Relaxed structures from a DFT study of an adlayer of MoCp on Mo/N-terminated β-Mo2N(001)

They can include metastable forms and reference structures, such as a clean host or a free molecule. Learned potentials proposed many of the starting structures, and made any amorphous part.

A slab (C10H10Mo74N36), relaxed in rev-vdW-DF2 with the first 72 atoms held:
130
Lattice="12.0037 0 0 -3.0009 9.0027 0 0 0 30" pbc="T T F"
Mo 1.511 1.5 6
Mo 7.512 1.5 6
Mo -1.49 4.501 6
Mo 4.511 4.501 6
Mo 1.51 7.502 6
Mo 7.512 7.502 6
N 0.01 0 6.094
N 6.012 0 6.094
N 3.011 3.001 6.094
N 9.013 3.001 6.094
N 0.01 6.002 6.094
N 6.012 6.002 6.094
Mo 4.511 1.5 6.189
Mo 10.513 1.5 6.189
Mo 1.511 4.501 6.189
Mo 7.512 4.501 6.189
Mo -1.49 7.502 6.189
Mo 4.511 7.502 6.189
Mo 3.011 0 7.997
Mo 9.013 0 7.997
Mo 0.01 3.001 7.997
Mo 6.012 3.001 7.997
Mo 3.011 6.002 7.997
Mo 9.013 6.002 7.997
N 1.511 1.5 8.091
N 7.512 1.5 8.091
N -1.49 4.501 8.091
N 4.511 4.501 8.091
N 1.51 7.502 8.091
N 7.512 7.502 8.091
Mo 0.01 0 8.185
Mo 6.012 0 8.185
Mo 3.011 3.001 8.185
Mo 9.013 3.001 8.185
Mo 0.01 6.002 8.185
Mo 6.012 6.002 8.185
Mo 4.511 1.5 9.993
Mo 10.513 1.5 9.993
Mo 1.511 4.501 9.993
Mo 7.512 4.501 9.993
Mo -1.49 7.502 9.993
Mo 4.511 7.502 9.993
N 3.011 0 10.088
N 9.013 0 10.088
N 0.01 3.001 10.088
N 6.012 3.001 10.088
N 3.011 6.002 10.088
N 9.013 6.002 10.088
Mo 1.511 1.5 10.182
Mo 7.512 1.5 10.182
Mo -1.49 4.501 10.182
Mo 4.511 4.501 10.182
Mo 1.51 7.502 10.182
Mo 7.512 7.502 10.182
Mo 0.01 0 11.99
Mo 6.012 0 11.99
Mo 3.011 3.001 11.99
Mo 9.013 3.001 11.99
Mo 0.01 6.002 11.99
Mo 6.012 6.002 11.99
N 4.511 1.5 12.084
N 10.513 1.5 12.084
N 1.511 4.501 12.084
N 7.512 4.501 12.084
N -1.49 7.502 12.084
N 4.511 7.502 12.084
Mo 3.011 0 12.178
Mo 9.013 0 12.178
Mo 0.01 3.001 12.178
Mo 6.012 3.001 12.178
Mo 3.011 6.002 12.178
Mo 9.013 6.002 12.178
Mo 4.583 4.432 14.034
N -0.01 6.011 14.048
N 6.031 5.993 14.048
Mo 1.438 7.572 14.035
N -0.004 0.013 14.062
N 6.022 -0.001 14.05
N 3 3.002 14.05
N 9.027 2.988 14.062
Mo 1.486 1.545 14.188
Mo 4.511 1.5 14.216
Mo 7.536 1.457 14.188
Mo 1.433 4.437 14.223
Mo -1.455 4.491 14.192
Mo 7.522 4.477 14.249
Mo -1.5 7.526 14.249
Mo 7.476 7.513 14.192
Mo 4.588 7.567 14.223
Mo 10.513 1.5 14.252
Mo 3.011 6.001 15.941
Mo 3.014 0.013 15.967
Mo 6.009 2.989 15.967
Mo 9.013 6.002 15.988
Mo 2.96 3.024 16.093
Mo 8.998 3.013 16.051
Mo 0.05 3.056 16.112
N 4.577 4.427 16.13
Mo 0.038 5.963 16.096
Mo 5.984 6.041 16.096
N 1.445 7.577 16.131
Mo 5.972 8.948 16.112
Mo -2.976 8.991 16.051
Mo 3.061 8.979 16.093
N 1.499 1.481 16.339
N 7.523 1.52 16.338
N 10.473 4.517 16.341
N 7.552 7.487 16.342
Mo 1.847 4.841 17.803
Mo 4.173 7.163 17.803
H 9.423 0.405 18.266
H -0.402 2.595 18.264
C 0.33 3.328 18.674
C 5.689 8.677 18.675
H 6.882 0.973 19.047
H -0.964 5.141 19.042
H 6.982 6.864 19.047
H 2.138 2.029 19.05
C 7.386 0.022 19.191
C 1.633 2.981 19.192
C -0.015 4.633 19.186
C 6.032 7.371 19.19
C 2.076 4.065 20.005
C 1.069 5.076 20.001
C 4.946 6.929 20.002
C 3.94 7.941 20.003
H 3.029 4.118 20.525
H 1.122 6.031 20.519
H 4.892 5.975 20.52
H 2.985 7.888 20.52

A slab (C10H10Mo74N36), relaxed in rev-vdW-DF2 with the first 72 atoms held:
130
Lattice="12.0037 0 0 -3.0009 9.0027 0 0 0 30" pbc="T T F"
Mo 1.511 1.5 6
Mo 7.512 1.5 6
Mo -1.49 4.501 6
Mo 4.511 4.501 6
Mo 1.51 7.502 6
Mo 7.512 7.502 6
N 0.01 0 6.094
N 6.012 0 6.094
N 3.011 3.001 6.094
N 9.013 3.001 6.094
N 0.01 6.002 6.094
N 6.012 6.002 6.094
Mo 4.511 1.5 6.189
Mo 10.513 1.5 6.189
Mo 1.511 4.501 6.189
Mo 7.512 4.501 6.189
Mo -1.49 7.502 6.189
Mo 4.511 7.502 6.189
Mo 3.011 0 7.997
Mo 9.013 0 7.997
Mo 0.01 3.001 7.997
Mo 6.012 3.001 7.997
Mo 3.011 6.002 7.997
Mo 9.013 6.002 7.997
N 1.511 1.5 8.091
N 7.512 1.5 8.091
N -1.49 4.501 8.091
N 4.511 4.501 8.091
N 1.51 7.502 8.091
N 7.512 7.502 8.091
Mo 0.01 0 8.185
Mo 6.012 0 8.185
Mo 3.011 3.001 8.185
Mo 9.013 3.001 8.185
Mo 0.01 6.002 8.185
Mo 6.012 6.002 8.185
Mo 4.511 1.5 9.993
Mo 10.513 1.5 9.993
Mo 1.511 4.501 9.993
Mo 7.512 4.501 9.993
Mo -1.49 7.502 9.993
Mo 4.511 7.502 9.993
N 3.011 0 10.088
N 9.013 0 10.088
N 0.01 3.001 10.088
N 6.012 3.001 10.088
N 3.011 6.002 10.088
N 9.013 6.002 10.088
Mo 1.511 1.5 10.182
Mo 7.512 1.5 10.182
Mo -1.49 4.501 10.182
Mo 4.511 4.501 10.182
Mo 1.51 7.502 10.182
Mo 7.512 7.502 10.182
Mo 0.01 0 11.99
Mo 6.012 0 11.99
Mo 3.011 3.001 11.99
Mo 9.013 3.001 11.99
Mo 0.01 6.002 11.99
Mo 6.012 6.002 11.99
N 4.511 1.5 12.084
N 10.513 1.5 12.084
N 1.511 4.501 12.084
N 7.512 4.501 12.084
N -1.49 7.502 12.084
N 4.511 7.502 12.084
Mo 3.011 0 12.178
Mo 9.013 0 12.178
Mo 0.01 3.001 12.178
Mo 6.012 3.001 12.178
Mo 3.011 6.002 12.178
Mo 9.013 6.002 12.178
N 5.997 0.019 14.047
N 3.014 3.004 14.05
N 0.011 5.99 14.048
Mo 7.49 7.514 13.955
Mo 1.524 1.495 14.134
Mo 7.49 1.549 14.144
N 9.019 2.987 14.061
Mo -1.443 4.431 14.098
N 5.998 6.001 14.063
N -2.98 8.978 14.071
Mo 4.475 1.463 14.241
Mo 4.524 4.508 14.159
Mo 7.485 4.477 14.249
Mo 1.493 7.518 14.152
Mo 4.5 7.499 14.239
Mo -1.419 7.569 14.244
Mo 10.545 1.494 14.258
Mo 1.492 4.482 14.258
Mo 0.008 2.986 15.99
Mo 2.997 3 16.038
Mo 0.019 6.014 16.044
Mo 2.984 6.008 15.976
N 7.537 7.471 15.975
Mo 0.028 8.999 15.991
Mo 3.07 8.951 16.035
Mo 6.017 8.962 16.049
Mo 0.086 0.071 16.112
Mo 6.033 3.016 16.087
Mo 8.972 3.086 16.106
Mo 5.959 5.922 16.124
Mo 8.992 5.944 16.107
N 7.535 1.469 16.291
N -1.403 4.466 16.251
N 4.425 4.503 16.317
N 1.51 7.52 16.335
N 1.562 1.509 16.359
Mo 7.545 4.743 17.855
Mo 7.736 7.742 17.94
H 5.43 2.325 18.019
C 6.102 3.081 18.514
H 0.315 1.274 18.727
H 7.94 1.854 18.886
H 4.663 4.763 18.957
C 7.378 2.756 19.102
C 5.626 4.294 19.135
C 11.781 0.43 19.152
H 9.706 1.238 19.394
H -1.61 7.896 19.441
C 10.402 0.42 19.539
C -2.643 8.2 19.587
C 7.691 3.777 20.039
C 6.613 4.711 20.064
C 8.351 7.436 20.225
C 7.136 8.183 20.189
H 8.602 3.837 20.632
H 6.172 7.872 20.584
H 6.539 5.581 20.706
H 8.502 6.459 20.668

A slab (C15H15Mo75N36), relaxed in rev-vdW-DF2 with the first 72 atoms held:
141
Lattice="12.0037 0 0 -3.0009 9.0027 0 0 0 30" pbc="T T F"
Mo 1.511 1.5 6
Mo 7.512 1.5 6
Mo -1.49 4.501 6
Mo 4.511 4.501 6
Mo 1.51 7.502 6
Mo 7.512 7.502 6
N 0.01 0 6.094
N 6.012 0 6.094
N 3.011 3.001 6.094
N 9.013 3.001 6.094
N 0.01 6.002 6.094
N 6.012 6.002 6.094
Mo 4.511 1.5 6.189
Mo 10.513 1.5 6.189
Mo 1.511 4.501 6.189
Mo 7.512 4.501 6.189
Mo -1.49 7.502 6.189
Mo 4.511 7.502 6.189
Mo 3.011 0 7.997
Mo 9.013 0 7.997
Mo 0.01 3.001 7.997
Mo 6.012 3.001 7.997
Mo 3.011 6.002 7.997
Mo 9.013 6.002 7.997
N 1.511 1.5 8.091
N 7.512 1.5 8.091
N -1.49 4.501 8.091
N 4.511 4.501 8.091
N 1.51 7.502 8.091
N 7.512 7.502 8.091
Mo 0.01 0 8.185
Mo 6.012 0 8.185
Mo 3.011 3.001 8.185
Mo 9.013 3.001 8.185
Mo 0.01 6.002 8.185
Mo 6.012 6.002 8.185
Mo 4.511 1.5 9.993
Mo 10.513 1.5 9.993
Mo 1.511 4.501 9.993
Mo 7.512 4.501 9.993
Mo -1.49 7.502 9.993
Mo 4.511 7.502 9.993
N 3.011 0 10.088
N 9.013 0 10.088
N 0.01 3.001 10.088
N 6.012 3.001 10.088
N 3.011 6.002 10.088
N 9.013 6.002 10.088
Mo 1.511 1.5 10.182
Mo 7.512 1.5 10.182
Mo -1.49 4.501 10.182
Mo 4.511 4.501 10.182
Mo 1.51 7.502 10.182
Mo 7.512 7.502 10.182
Mo 0.01 0 11.99
Mo 6.012 0 11.99
Mo 3.011 3.001 11.99
Mo 9.013 3.001 11.99
Mo 0.01 6.002 11.99
Mo 6.012 6.002 11.99
N 4.511 1.5 12.084
N 10.513 1.5 12.084
N 1.511 4.501 12.084
N 7.512 4.501 12.084
N -1.49 7.502 12.084
N 4.511 7.502 12.084
Mo 3.011 0 12.178
Mo 9.013 0 12.178
Mo 0.01 3.001 12.178
Mo 6.012 3.001 12.178
Mo 3.011 6.002 12.178
Mo 9.013 6.002 12.178
Mo 1.521 1.512 13.919
N 9.006 3.016 14.048
N -0.011 6.039 14.039
N 6.017 5.99 14.04
N 3.022 8.998 14.049
N -0.008 0.036 14.074
N 3 3.013 14.069
Mo 4.514 4.484 14.14
Mo -1.52 4.577 14.121
Mo 1.563 7.455 14.051
Mo 7.514 7.506 14.136
Mo 4.519 1.514 14.249
Mo 7.503 1.485 14.168
Mo 10.452 1.453 14.24
Mo 1.525 4.537 14.244
Mo 7.565 4.558 14.236
Mo -1.581 7.481 14.23
Mo 4.541 7.524 14.225
N 1.482 1.516 15.947
Mo 9.013 2.994 16.032
Mo 8.964 5.995 15.987
Mo 5.99 6.051 16.03
Mo 6.005 8.976 15.986
Mo 3.054 0.037 16.052
Mo 5.932 0.063 16.087
Mo -0.001 3.036 16.066
Mo 5.999 2.955 16.099
Mo 0.008 5.907 16.088
Mo 2.958 5.95 16.071
N 1.51 7.474 16.148
Mo 8.944 8.998 16.118
Mo 3.074 3.087 16.169
N 7.57 1.454 16.301
N 10.414 4.529 16.283
N 4.588 4.551 16.284
N 7.485 7.49 16.373
Mo 4.317 1.459 17.834
Mo 1.438 4.321 17.847
Mo 1.392 1.33 17.975
H -0.357 6.891 17.991
H 6.866 3.333 18.081
C 0.24 6.116 18.535
C 6.091 2.694 18.576
H 7.646 8.966 18.642
H 2.221 7.183 18.708
H 7.16 0.708 18.792
H -2.196 7.366 18.82
C 6.309 1.338 19.04
C 1.59 6.347 19.003
C 11.606 0.229 19.083
H 4.55 4.221 19.157
H -1.311 4.607 19.164
C -2.259 8.381 19.202
C 4.951 3.219 19.28
C -0.304 5.005 19.272
C -0.111 1.438 19.782
H 11.208 2.274 19.884
C 1.732 0.06 19.961
C 5.278 1.038 19.974
C 1.867 5.357 19.985
C 4.451 2.192 20.117
C 0.711 4.544 20.149
H -0.297 8.661 20.235
C 1.196 1.326 20.337
H 5.149 0.093 20.498
H 2.805 5.236 20.525
H 3.594 2.274 20.774
H 0.609 3.737 20.864
H 1.682 2.054 20.973

A slab (C15H15Mo75N36), relaxed in rev-vdW-DF2 with the first 72 atoms held:
141
Lattice="12.0037 0 0 -3.0009 9.0027 0 0 0 30" pbc="T T F"
Mo 1.511 1.5 6
Mo 7.512 1.5 6
Mo -1.49 4.501 6
Mo 4.511 4.501 6
Mo 1.51 7.502 6
Mo 7.512 7.502 6
N 0.01 0 6.094
N 6.012 0 6.094
N 3.011 3.001 6.094
N 9.013 3.001 6.094
N 0.01 6.002 6.094
N 6.012 6.002 6.094
Mo 4.511 1.5 6.189
Mo 10.513 1.5 6.189
Mo 1.511 4.501 6.189
Mo 7.512 4.501 6.189
Mo -1.49 7.502 6.189
Mo 4.511 7.502 6.189
Mo 3.011 0 7.997
Mo 9.013 0 7.997
Mo 0.01 3.001 7.997
Mo 6.012 3.001 7.997
Mo 3.011 6.002 7.997
Mo 9.013 6.002 7.997
N 1.511 1.5 8.091
N 7.512 1.5 8.091
N -1.49 4.501 8.091
N 4.511 4.501 8.091
N 1.51 7.502 8.091
N 7.512 7.502 8.091
Mo 0.01 0 8.185
Mo 6.012 0 8.185
Mo 3.011 3.001 8.185
Mo 9.013 3.001 8.185
Mo 0.01 6.002 8.185
Mo 6.012 6.002 8.185
Mo 4.511 1.5 9.993
Mo 10.513 1.5 9.993
Mo 1.511 4.501 9.993
Mo 7.512 4.501 9.993
Mo -1.49 7.502 9.993
Mo 4.511 7.502 9.993
N 3.011 0 10.088
N 9.013 0 10.088
N 0.01 3.001 10.088
N 6.012 3.001 10.088
N 3.011 6.002 10.088
N 9.013 6.002 10.088
Mo 1.511 1.5 10.182
Mo 7.512 1.5 10.182
Mo -1.49 4.501 10.182
Mo 4.511 4.501 10.182
Mo 1.51 7.502 10.182
Mo 7.512 7.502 10.182
Mo 0.01 0 11.99
Mo 6.012 0 11.99
Mo 3.011 3.001 11.99
Mo 9.013 3.001 11.99
Mo 0.01 6.002 11.99
Mo 6.012 6.002 11.99
N 4.511 1.5 12.084
N 10.513 1.5 12.084
N 1.511 4.501 12.084
N 7.512 4.501 12.084
N -1.49 7.502 12.084
N 4.511 7.502 12.084
Mo 3.011 0 12.178
Mo 9.013 0 12.178
Mo 0.01 3.001 12.178
Mo 6.012 3.001 12.178
Mo 3.011 6.002 12.178
Mo 9.013 6.002 12.178
Mo 1.47 1.536 13.932
N 8.999 3.009 14.049
Mo 1.565 7.444 14.037
N 3.017 8.991 14.047
N -0.002 0.004 14.063
N 3.017 2.982 14.071
N 0.002 5.991 14.058
N 6.021 5.991 14.061
Mo 7.474 1.508 14.174
Mo 10.507 1.5 14.247
Mo 4.583 1.56 14.232
Mo 1.537 4.507 14.242
Mo 4.529 4.467 14.162
Mo 7.509 4.491 14.244
Mo 10.475 4.56 14.174
Mo -1.552 7.455 14.228
Mo 4.513 7.48 14.244
Mo 7.542 7.494 14.18
Mo 9.007 0.01 15.972
N 1.534 1.51 15.974
Mo 0.021 2.977 15.998
Mo 9.061 2.99 16.033
Mo 3.009 5.962 15.957
Mo 6.005 6 16.046
Mo 5.997 0.055 16.108
Mo 5.943 2.925 16.072
Mo 3.157 3.026 16.122
Mo -0.05 6.083 16.095
Mo 9.044 6.054 16.104
N 1.596 7.422 16.13
Mo 8.997 8.934 16.135
Mo 0.017 8.991 16.057
N 7.565 1.528 16.322
N -1.48 4.492 16.33
N 7.449 7.512 16.349
N 4.568 4.545 16.378
Mo 4.155 1.068 18.006
Mo 1.532 1.721 18.017
Mo -1.362 7.851 17.951
H 3.919 8.537 18.041
H 8.451 5.496 18.073
C 6.131 0.059 18.634
H 1.155 4.686 18.607
C 9.173 6.207 18.56
H 10.92 3.096 18.727
H -1.002 4.941 18.809
H 6.988 2.127 18.923
C 1.052 3.74 19.135
C -1.548 5.822 19.087
H 1.77 7.348 19.143
H 7.815 7.915 19.125
C 6.236 1.389 19.185
C -0.114 2.914 19.18
C 8.769 7.409 19.25
C 2.069 8.38 19.313
C 2.073 3.098 19.89
C 0.194 1.769 19.96
H 3.07 3.493 20.058
C -1.166 6.769 20.065
H 11.493 0.978 20.19
C 5.226 1.516 20.173
C -2.204 7.733 20.18
C 4.509 0.29 20.253
C 1.539 1.888 20.408
H -0.236 6.757 20.631
H 5.026 2.408 20.762
H 3.7 0.064 20.939
H -2.218 8.541 20.899
H 2.06 1.201 21.063

A slab (C15H15Mo75N36), relaxed in rev-vdW-DF2 with the first 72 atoms held:
141
Lattice="12.0037 0 0 -3.0009 9.0027 0 0 0 30" pbc="T T F"
Mo 1.511 1.5 6
Mo 7.512 1.5 6
Mo -1.49 4.501 6
Mo 4.511 4.501 6
Mo 1.51 7.502 6
Mo 7.512 7.502 6
N 0.01 0 6.094
N 6.012 0 6.094
N 3.011 3.001 6.094
N 9.013 3.001 6.094
N 0.01 6.002 6.094
N 6.012 6.002 6.094
Mo 4.511 1.5 6.189
Mo 10.513 1.5 6.189
Mo 1.511 4.501 6.189
Mo 7.512 4.501 6.189
Mo -1.49 7.502 6.189
Mo 4.511 7.502 6.189
Mo 3.011 0 7.997
Mo 9.013 0 7.997
Mo 0.01 3.001 7.997
Mo 6.012 3.001 7.997
Mo 3.011 6.002 7.997
Mo 9.013 6.002 7.997
N 1.511 1.5 8.091
N 7.512 1.5 8.091
N -1.49 4.501 8.091
N 4.511 4.501 8.091
N 1.51 7.502 8.091
N 7.512 7.502 8.091
Mo 0.01 0 8.185
Mo 6.012 0 8.185
Mo 3.011 3.001 8.185
Mo 9.013 3.001 8.185
Mo 0.01 6.002 8.185
Mo 6.012 6.002 8.185
Mo 4.511 1.5 9.993
Mo 10.513 1.5 9.993
Mo 1.511 4.501 9.993
Mo 7.512 4.501 9.993
Mo -1.49 7.502 9.993
Mo 4.511 7.502 9.993
N 3.011 0 10.088
N 9.013 0 10.088
N 0.01 3.001 10.088
N 6.012 3.001 10.088
N 3.011 6.002 10.088
N 9.013 6.002 10.088
Mo 1.511 1.5 10.182
Mo 7.512 1.5 10.182
Mo -1.49 4.501 10.182
Mo 4.511 4.501 10.182
Mo 1.51 7.502 10.182
Mo 7.512 7.502 10.182
Mo 0.01 0 11.99
Mo 6.012 0 11.99
Mo 3.011 3.001 11.99
Mo 9.013 3.001 11.99
Mo 0.01 6.002 11.99
Mo 6.012 6.002 11.99
N 4.511 1.5 12.084
N 10.513 1.5 12.084
N 1.511 4.501 12.084
N 7.512 4.501 12.084
N -1.49 7.502 12.084
N 4.511 7.502 12.084
Mo 3.011 0 12.178
Mo 9.013 0 12.178
Mo 0.01 3.001 12.178
Mo 6.012 3.001 12.178
Mo 3.011 6.002 12.178
Mo 9.013 6.002 12.178
Mo 1.47 1.535 13.935
N 8.999 3.008 14.049
Mo 1.565 7.443 14.036
N 3.018 8.989 14.046
N -0.001 0.003 14.064
N 3.018 2.981 14.072
N 0.003 5.99 14.056
N 6.022 5.99 14.061
Mo 7.474 1.507 14.174
Mo 10.508 1.499 14.248
Mo 4.584 1.559 14.231
Mo 1.538 4.505 14.243
Mo 4.529 4.466 14.163
Mo 7.509 4.489 14.244
Mo 10.477 4.558 14.172
Mo -1.551 7.454 14.228
Mo 4.514 7.479 14.244
Mo 7.542 7.493 14.181
Mo 9.008 0.009 15.971
N 1.533 1.508 15.978
Mo 0.023 2.976 15.999
Mo 9.063 2.987 16.032
Mo 3.009 5.96 15.957
Mo 6.005 5.999 16.047
Mo 5.999 0.055 16.107
Mo 5.944 2.925 16.071
Mo 3.158 3.023 16.122
Mo -0.049 6.079 16.094
Mo 9.044 6.054 16.102
N 1.598 7.421 16.128
Mo 8.998 8.931 16.136
Mo 0.019 8.989 16.056
N 7.566 1.528 16.322
N -1.48 4.49 16.326
N 4.569 4.543 16.38
N 7.45 7.511 16.35
Mo -1.356 7.839 17.949
Mo 4.149 1.054 18.009
Mo 1.534 1.714 18.022
H 3.932 8.55 18.031
H 8.432 5.507 18.072
C 6.137 0.057 18.628
H 1.127 4.674 18.62
C 9.169 6.203 18.559
H 10.916 3.055 18.781
H -1.024 4.909 18.763
H 6.97 2.133 18.94
C 1.045 3.726 19.149
C -1.551 5.794 19.064
H 1.796 7.325 19.117
C 6.226 1.383 19.194
C -0.109 2.886 19.218
H 7.841 7.922 19.158
C 8.79 7.403 19.266
C 2.084 8.359 19.3
C 2.089 3.098 19.885
C 0.228 1.745 19.991
H 3.083 3.506 20.034
C -1.142 6.726 20.046
C 4.513 0.251 20.25
H 11.542 0.946 20.236
C 5.216 1.486 20.184
C -2.165 7.703 20.185
C 1.58 1.881 20.414
H -0.205 6.696 20.598
H 5.005 2.369 20.784
H 3.707 0.007 20.933
H -2.156 8.506 20.911
H 2.12 1.202 21.061

A slab (C20H20Mo76N36), relaxed in rev-vdW-DF2 with the first 72 atoms held:
152
Lattice="12.0037 0 0 -3.0009 9.0027 0 0 0 30" pbc="T T F"
Mo 1.511 1.5 6
Mo 7.512 1.5 6
Mo -1.49 4.501 6
Mo 4.511 4.501 6
Mo 1.51 7.502 6
Mo 7.512 7.502 6
N 0.01 0 6.094
N 6.012 0 6.094
N 3.011 3.001 6.094
N 9.013 3.001 6.094
N 0.01 6.002 6.094
N 6.012 6.002 6.094
Mo 4.511 1.5 6.189
Mo 10.513 1.5 6.189
Mo 1.511 4.501 6.189
Mo 7.512 4.501 6.189
Mo -1.49 7.502 6.189
Mo 4.511 7.502 6.189
Mo 3.011 0 7.997
Mo 9.013 0 7.997
Mo 0.01 3.001 7.997
Mo 6.012 3.001 7.997
Mo 3.011 6.002 7.997
Mo 9.013 6.002 7.997
N 1.511 1.5 8.091
N 7.512 1.5 8.091
N -1.49 4.501 8.091
N 4.511 4.501 8.091
N 1.51 7.502 8.091
N 7.512 7.502 8.091
Mo 0.01 0 8.185
Mo 6.012 0 8.185
Mo 3.011 3.001 8.185
Mo 9.013 3.001 8.185
Mo 0.01 6.002 8.185
Mo 6.012 6.002 8.185
Mo 4.511 1.5 9.993
Mo 10.513 1.5 9.993
Mo 1.511 4.501 9.993
Mo 7.512 4.501 9.993
Mo -1.49 7.502 9.993
Mo 4.511 7.502 9.993
N 3.011 0 10.088
N 9.013 0 10.088
N 0.01 3.001 10.088
N 6.012 3.001 10.088
N 3.011 6.002 10.088
N 9.013 6.002 10.088
Mo 1.511 1.5 10.182
Mo 7.512 1.5 10.182
Mo -1.49 4.501 10.182
Mo 4.511 4.501 10.182
Mo 1.51 7.502 10.182
Mo 7.512 7.502 10.182
Mo 0.01 0 11.99
Mo 6.012 0 11.99
Mo 3.011 3.001 11.99
Mo 9.013 3.001 11.99
Mo 0.01 6.002 11.99
Mo 6.012 6.002 11.99
N 4.511 1.5 12.084
N 10.513 1.5 12.084
N 1.511 4.501 12.084
N 7.512 4.501 12.084
N -1.49 7.502 12.084
N 4.511 7.502 12.084
Mo 3.011 0 12.178
Mo 9.013 0 12.178
Mo 0.01 3.001 12.178
Mo 6.012 3.001 12.178
Mo 3.011 6.002 12.178
Mo 9.013 6.002 12.178
Mo 7.508 7.479 13.918
Mo 7.489 1.53 14.046
N 3.002 3.012 14.039
N 9.022 2.982 14.03
N -0.01 6.004 14.039
N 5.997 0.003 14.05
Mo 1.509 1.529 14.128
Mo -1.424 4.423 14.095
Mo 4.538 4.475 14.079
N 6.003 6.005 14.086
Mo 1.486 7.527 14.134
N 9.002 8.995 14.079
Mo 4.48 1.47 14.184
Mo 10.552 1.509 14.217
Mo 1.464 4.474 14.242
Mo 7.497 4.495 14.237
Mo 4.528 7.528 14.227
Mo -1.447 7.596 14.23
Mo 3.012 0.011 15.97
Mo 6.058 3.015 16.037
Mo 8.998 5.994 16.02
N 7.509 7.519 15.951
Mo 0.029 0.051 16.134
N 7.546 1.523 16.133
Mo 0.028 3.018 16.072
Mo 2.962 3.049 16.071
Mo 8.989 3.128 16.057
Mo 0.053 6.014 16.075
Mo 3.084 8.954 16.084
Mo 5.952 8.965 16.065
N -1.45 4.531 16.206
N 4.517 4.454 16.21
Mo 3.045 6.017 16.183
Mo 5.927 5.96 16.202
N 1.56 1.503 16.282
N 1.477 7.604 16.271
Mo 1.611 4.688 17.742
Mo 7.595 4.697 17.788
H 5.703 2.186 17.919
Mo 4.667 7.62 17.892
Mo 7.71 7.542 17.984
H -0.569 2.431 18.061
H 0.914 0.638 18.278
C 6.388 2.926 18.429
H 8.356 1.807 18.511
C 0.099 3.185 18.555
H -1.312 4.922 18.742
H -1.342 7.114 18.716
C 7.759 2.66 18.834
C -2.67 8.909 18.833
H 1.715 7.519 18.942
C -0.358 4.474 19.014
C -2.229 7.583 19.136
H 1.94 1.991 19.162
C 1.348 2.896 19.223
C 5.891 4.008 19.238
H 4.893 4.427 19.157
H 5.936 0.869 19.33
C 2.715 7.656 19.346
C 3.375 8.9 19.508
C 11.154 0.16 19.609
H 10.595 1.091 19.634
H 3.383 5.581 19.829
C 3.588 6.64 19.818
C 8.083 3.598 19.854
C 0.614 4.973 19.925
C 4.672 8.655 20.038
C 1.645 4.001 20.059
C 6.943 4.416 20.096
C 8.863 7.019 20.065
C 4.792 7.245 20.238
H 8.403 0.408 20.308
H 9.046 3.676 20.358
H 0.579 5.935 20.433
C 7.875 7.995 20.366
H 8.96 6.04 20.52
H 2.508 4.066 20.717
H 5.631 6.715 20.663
H 6.896 5.211 20.832
H 7.083 7.896 21.099
